Relaxed crystal structures

Sr6HfO8 (Fm-3m), relaxed in r2SCAN:
{"group": "Fm-3m", "cell": {"a": 10.132}, "sites": [["Sr", "24d", 0, 0.25, 0.25], ["Hf", "4a", 0, 0, 0], ["O", "8c", 0.25, 0.25, 0.25], ["O", "24e", 0.2098, 0, 0]]}
